Relaxed structures: P6/mmm VB2(10-12) on F-43m GaSb(110)

3 cells of VB2(10-12) on 2 of GaSb(110), with [10-1-1] along [001]; the film is strained by +2.1% and −3.5% in the plane and +0.4% along its normal. The learned potential PET-MAD placed the film on the substrate, for up to three pairs of terminations. DFT then relaxed up to 6 Å on each side of the interface, with the rest of the substrate held and the rest of the film rigid, and the same atoms of each slab alone.

The interface (48 B, 22 Ga, 22 Sb and 24 V atoms), relaxed in r2SCAN+rVV10:
116
Lattice="0 6.1097 0 -8.6404 0 0 0 0 48" pbc="T T F"
Sb -6.486 1.736 7.349
Sb -2.166 1.736 7.349
Ga -4.328 0.458 8.129
Ga -0.007 0.458 8.129
Ga -6.476 3.026 9.686
Ga -2.155 3.026 9.686
Sb -8.637 4.568 9.814
Sb -4.317 4.568 9.814
Sb -6.477 1.552 11.921
Sb -2.157 1.552 11.921
Ga -8.637 0.015 11.957
Ga -4.317 0.015 11.957
Ga -6.48 3.055 14.103
Ga -2.16 3.055 14.103
Sb -4.32 4.582 14.103
Sb 0 4.582 14.103
Ga -4.32 0 16.263
Ga 0 0 16.263
Sb -6.48 1.527 16.263
Sb -2.16 1.527 16.263
Ga -6.48 3.055 18.423
Ga -2.16 3.055 18.423
Sb -4.32 4.582 18.423
Sb 0 4.582 18.423
Ga -4.32 0 20.583
Ga 0 0 20.583
Sb -6.48 1.527 20.583
Sb -2.16 1.527 20.583
Ga -6.48 3.055 22.743
Ga -2.16 3.055 22.743
Sb -4.32 4.582 22.743
Sb 0 4.582 22.743
Sb -6.449 1.494 24.843
Sb -2.204 1.498 24.846
Ga -0.008 0.018 24.943
Ga -4.326 6.023 24.993
Ga -6.486 3.075 26.926
Ga -2.174 3.072 26.934
Sb -0.01 4.54 27.133
Sb -4.331 4.579 27.286
Sb -6.873 1.195 28.743
Sb -1.813 1.181 28.746
Ga -4.346 6.064 29.549
Ga -0.016 5.341 29.691
V -0.025 1.63 30.897
V -5.738 1.667 31.001
V -2.954 1.667 31.001
B -0.026 3.845 31.233
B -5.782 3.894 31.31
B -2.911 3.894 31.31
B -7.216 3.132 31.575
B -1.477 3.133 31.572
B -4.346 3.151 31.592
V -7.225 5.337 32.21
V -4.347 5.348 32.19
V -1.469 5.337 32.212
B -7.226 1.576 32.53
B -1.467 1.577 32.53
B -4.346 1.598 32.63
B -5.789 0.791 32.999
B -2.904 0.792 32.999
B -0.026 0.799 32.968
V -5.786 3.102 33.496
V -2.908 3.102 33.495
V -0.026 3.094 33.455
B -5.79 5.401 33.882
B -2.903 5.401 33.882
B -0.026 5.407 33.866
B -7.232 4.635 34.313
B -4.347 4.631 34.322
B -1.461 4.635 34.313
V -7.233 0.825 34.758
V -4.347 0.818 34.761
V -1.46 0.825 34.758
B -7.231 3.131 35.187
B -4.347 3.133 35.2
B -1.463 3.131 35.187
B -5.79 2.366 35.628
B -2.903 2.366 35.628
B -0.026 2.364 35.623
V -5.787 4.663 36.064
V -2.906 4.663 36.064
V -0.026 4.663 36.064
B -5.787 0.866 36.491
B -2.907 0.866 36.491
B -0.026 0.866 36.491
B -7.227 0.096 36.925
B -4.347 0.096 36.925
B -1.467 0.096 36.925
V -7.227 2.377 37.358
V -4.347 2.377 37.358
V -1.467 2.377 37.358
B -7.227 4.688 37.78
B -4.347 4.688 37.78
B -1.466 4.688 37.78
B -5.787 3.891 38.213
B -2.907 3.891 38.213
B -0.026 3.891 38.213
V -5.786 0.128 38.62
V -2.906 0.128 38.62
V -0.026 0.128 38.62
B -5.787 2.415 39.215
B -2.907 2.415 39.215
B -0.027 2.415 39.215
B -7.227 1.657 39.698
B -4.347 1.657 39.698
B -1.466 1.657 39.698
V -7.227 4.048 39.857
V -4.347 4.048 39.857
V -1.467 4.048 39.857
B -7.227 0.099 40.442
B -4.346 0.099 40.442
B -1.466 0.099 40.442
B -5.787 5.358 40.672
B -2.906 5.358 40.672
B -0.026 5.358 40.672

The strained slab of P6/mmm VB2(10-12) alone (48 B and 24 V atoms), relaxed in r2SCAN+rVV10:
72
Lattice="0 6.1097 0 -8.6404 0 0 0 0 23.04" pbc="T T F"
V -5.788 1.652 6.686
V -2.908 1.652 6.686
V -0.028 1.652 6.686
B -5.788 3.927 6.974
B -2.908 3.927 6.974
B -0.027 3.927 6.974
B -7.228 3.173 7.141
B -4.348 3.173 7.141
B -1.468 3.173 7.141
V -7.228 5.352 7.871
V -4.348 5.352 7.871
V -1.468 5.352 7.871
B -7.228 1.593 8.217
B -4.348 1.592 8.217
B -1.468 1.592 8.217
B -5.788 0.797 8.671
B -2.908 0.797 8.671
B -0.028 0.797 8.671
V -5.788 3.092 9.158
V -2.908 3.092 9.158
V -0.028 3.092 9.158
B -5.788 5.4 9.544
B -2.908 5.4 9.543
B -0.028 5.4 9.543
B -7.228 4.627 9.979
B -4.348 4.627 9.979
B -1.468 4.627 9.979
V -7.228 0.826 10.422
V -4.348 0.826 10.422
V -1.468 0.825 10.422
B -7.228 3.132 10.856
B -4.348 3.132 10.856
B -1.468 3.132 10.856
B -5.788 2.369 11.297
B -2.908 2.369 11.297
B -0.028 2.369 11.297
V -5.788 4.667 11.733
V -2.908 4.667 11.733
V -0.027 4.667 11.733
B -5.788 0.87 12.16
B -2.908 0.87 12.16
B -0.028 0.87 12.16
B -7.228 0.1 12.594
B -4.348 0.1 12.594
B -1.468 0.1 12.594
V -7.228 2.382 13.027
V -4.348 2.382 13.027
V -1.468 2.382 13.027
B -7.228 4.693 13.448
B -4.348 4.693 13.448
B -1.468 4.693 13.448
B -5.788 3.896 13.882
B -2.908 3.896 13.882
B -0.027 3.896 13.882
V -5.787 0.132 14.288
V -2.907 0.132 14.288
V -0.027 0.132 14.288
B -5.788 2.42 14.884
B -2.908 2.42 14.884
B -0.028 2.42 14.884
B -7.228 1.662 15.367
B -4.348 1.662 15.367
B -1.468 1.662 15.367
V -7.228 4.053 15.526
V -4.348 4.053 15.526
V -1.468 4.053 15.526
B -7.228 0.103 16.111
B -4.347 0.103 16.111
B -1.467 0.103 16.111
B -5.787 5.363 16.341
B -2.907 5.363 16.341
B -0.027 5.363 16.341

The interface (48 B, 22 Ga, 22 Sb and 24 V atoms), relaxed in r2SCAN+rVV10:
116
Lattice="0 6.1097 0 -8.6404 0 0 0 0 48" pbc="T T F"
Sb -6.486 1.736 7.439
Sb -2.166 1.736 7.439
Ga -4.328 0.458 8.219
Ga -0.007 0.458 8.219
Ga -6.476 3.026 9.777
Ga -2.155 3.026 9.777
Sb -8.637 4.568 9.904
Sb -4.317 4.568 9.904
Ga -8.637 0.015 12.047
Ga -4.317 0.015 12.047
Sb -6.477 1.552 12.012
Sb -2.157 1.552 12.012
Ga -6.48 3.055 14.193
Ga -2.16 3.055 14.193
Sb -4.32 4.582 14.193
Sb 0 4.582 14.193
Ga -4.32 0 16.353
Ga 0 0 16.353
Sb -6.48 1.527 16.353
Sb -2.16 1.527 16.353
Ga -6.48 3.055 18.513
Ga -2.16 3.055 18.513
Sb -4.32 4.582 18.513
Sb 0 4.582 18.513
Ga -4.32 0 20.674
Ga 0 0 20.674
Sb -6.48 1.527 20.674
Sb -2.16 1.527 20.674
Ga -6.48 3.055 22.834
Ga -2.16 3.055 22.834
Sb -4.32 4.582 22.834
Sb 0 4.582 22.834
Ga -4.27 0 24.987
Ga -0.017 0.014 24.985
Sb -6.458 1.484 24.969
Sb -2.151 1.571 25.01
Ga -6.431 3.125 27.016
Sb -8.598 4.573 27.122
Ga -2.134 3.022 27.243
Sb -4.292 4.611 27.16
Sb -2.093 1.304 29.306
Sb -6.455 1.821 29.312
Ga -8.502 5.936 29.4
Ga -4.399 6.05 29.412
B -6.358 3.877 30.823
B -3.467 3.897 30.908
B -0.604 3.911 30.891
B -7.807 4.729 31.074
B -4.902 4.723 31.067
B -2.035 4.703 31.218
V -7.79 2.534 31.742
V -4.927 2.526 31.741
V -2.036 2.535 31.71
B -2.036 0.141 32.013
B -7.806 0.152 31.982
B -4.906 0.153 31.977
B -6.356 0.907 32.439
B -3.479 0.918 32.462
B -0.592 0.918 32.455
V -6.352 4.77 32.943
V -3.479 4.745 32.98
V -0.591 4.743 32.982
B -6.354 2.421 33.374
B -3.474 2.422 33.38
B -0.597 2.421 33.381
B -7.789 3.22 33.816
B -4.92 3.219 33.816
B -2.035 3.213 33.833
V -7.795 0.91 34.269
V -4.914 0.912 34.273
V -2.035 0.905 34.27
B -7.791 4.721 34.687
B -4.918 4.721 34.686
B -2.034 4.717 34.701
B -6.354 5.495 35.121
B -3.477 5.492 35.129
B -0.592 5.492 35.129
V -6.354 3.189 35.544
V -3.476 3.19 35.558
V -0.592 3.19 35.557
B -6.354 0.884 36.002
B -3.474 0.884 36.002
B -0.594 0.884 36.002
B -7.795 1.645 36.436
B -4.914 1.645 36.436
B -2.034 1.645 36.436
V -7.794 5.459 36.873
V -4.914 5.459 36.873
V -2.034 5.459 36.873
B -7.794 3.144 37.303
B -4.914 3.144 37.303
B -2.034 3.144 37.303
B -6.354 3.918 37.734
B -3.474 3.918 37.734
B -0.594 3.918 37.734
V -6.354 1.627 38.125
V -3.474 1.627 38.125
V -0.594 1.627 38.125
B -6.355 5.418 38.628
B -3.475 5.418 38.628
B -0.595 5.418 38.628
B -7.795 0.106 39.06
B -4.915 0.106 39.06
B -2.035 0.106 39.06
V -7.795 3.852 39.405
V -4.915 3.852 39.405
V -2.034 3.852 39.405
B -7.795 1.662 40.107
B -4.915 1.662 40.107
B -2.035 1.662 40.107
B -6.355 2.429 40.318
B -3.475 2.429 40.318
B -0.595 2.429 40.318
V -6.355 0.142 40.6
V -3.475 0.142 40.6
V -0.595 0.142 40.6

The strained slab of P6/mmm VB2(10-12) alone (48 B and 24 V atoms), relaxed in r2SCAN+rVV10:
72
Lattice="0 6.1097 0 -8.6404 0 0 0 0 23.04" pbc="T T F"
B -6.334 3.895 6.686
B -3.454 3.895 6.686
B -0.574 3.895 6.686
B -7.774 4.709 6.933
B -4.894 4.709 6.933
B -2.014 4.709 6.933
V -7.774 2.556 7.491
V -4.894 2.556 7.491
V -2.014 2.556 7.491
B -7.775 0.155 7.704
B -4.894 0.155 7.704
B -2.014 0.155 7.704
B -6.335 0.926 8.155
B -3.454 0.926 8.155
B -0.574 0.926 8.155
V -6.335 4.769 8.722
V -3.454 4.769 8.722
V -0.574 4.769 8.722
B -6.335 2.414 9.128
B -3.454 2.414 9.128
B -0.574 2.414 9.128
B -7.774 3.215 9.568
B -4.894 3.215 9.568
B -2.014 3.215 9.568
V -7.774 0.901 10.006
V -4.894 0.901 10.006
V -2.014 0.901 10.006
B -7.774 4.72 10.436
B -4.894 4.72 10.436
B -2.014 4.72 10.436
B -6.335 5.496 10.873
B -3.454 5.496 10.873
B -0.574 5.496 10.873
V -6.335 3.192 11.297
V -3.454 3.192 11.297
V -0.574 3.192 11.297
B -6.334 0.886 11.741
B -3.454 0.886 11.741
B -0.574 0.886 11.741
B -7.775 1.647 12.176
B -4.895 1.647 12.176
B -2.014 1.647 12.176
V -7.775 5.46 12.613
V -4.894 5.46 12.613
V -2.014 5.46 12.613
B -7.775 3.146 13.043
B -4.894 3.146 13.043
B -2.014 3.146 13.043
B -6.335 3.92 13.473
B -3.454 3.92 13.473
B -0.574 3.92 13.473
V -6.334 1.629 13.865
V -3.454 1.629 13.865
V -0.574 1.629 13.865
B -6.335 5.42 14.368
B -3.455 5.42 14.368
B -0.575 5.42 14.368
B -7.775 0.108 14.8
B -4.895 0.108 14.8
B -2.015 0.108 14.8
V -7.775 3.854 15.144
V -4.895 3.854 15.144
V -2.014 3.854 15.144
B -7.776 1.664 15.846
B -4.896 1.664 15.846
B -2.015 1.664 15.846
B -6.335 2.431 16.057
B -3.455 2.431 16.057
B -0.575 2.431 16.057
V -6.335 0.144 16.339
V -3.455 0.144 16.339
V -0.575 0.144 16.339
